Relaxed crystal structures

SrFe2AsN (Cmcm), relaxed in r2SCAN:
{"group": "Cmcm", "cell": {"a": 3.797, "b": 11.109, "c": 7.375}, "sites": [["Sr", "4c", 0, 0.4582, 0.25], ["Fe", "8f", 0, 0.1626, 0.0503], ["As", "4c", 0, 0.7317, 0.25], ["N", "4a", 0, 0, 0]]}

Fe4N (Pm-3m), relaxed in r2SCAN:
{"group": "Pm-3m", "cell": {"a": 3.791}, "sites": [["Fe", "1a", 0, 0, 0], ["Fe", "3c", 0, 0.5, 0.5], ["N", "1b", 0.5, 0.5, 0.5]]}

Fe8N (I4/mmm), relaxed in r2SCAN:
{"group": "I4/mmm", "cell": {"a": 5.72, "c": 6.172}, "sites": [["Fe", "4e", 0, 0, 0.2986], ["Fe", "8h", 0.2409, 0.2409, 0], ["Fe", "4d", 0, 0.5, 0.25], ["N", "2a", 0, 0, 0]]}

Fe3As (Fm-3m), relaxed in r2SCAN:
{"group": "Fm-3m", "cell": {"a": 5.783}, "sites": [["As", "4a", 0, 0, 0], ["Fe", "4b", 0.5, 0.5, 0.5], ["Fe", "8c", 0.25, 0.25, 0.25]]}

Fe7As (Im-3m), relaxed in r2SCAN:
{"group": "Im-3m", "cell": {"a": 5.785}, "sites": [["As", "2a", 0, 0, 0], ["Fe", "6b", 0, 0.5, 0.5], ["Fe", "8c", 0.25, 0.25, 0.25]]}

Fe3As (P63/mmc), relaxed in r2SCAN:
{"group": "P6_3/mmc", "cell": {"a": 5.21, "c": 4.299}, "sites": [["Fe", "6h", 0.841, 0.682, 0.25], ["As", "2c", "1/3", "2/3", 0.25]]}
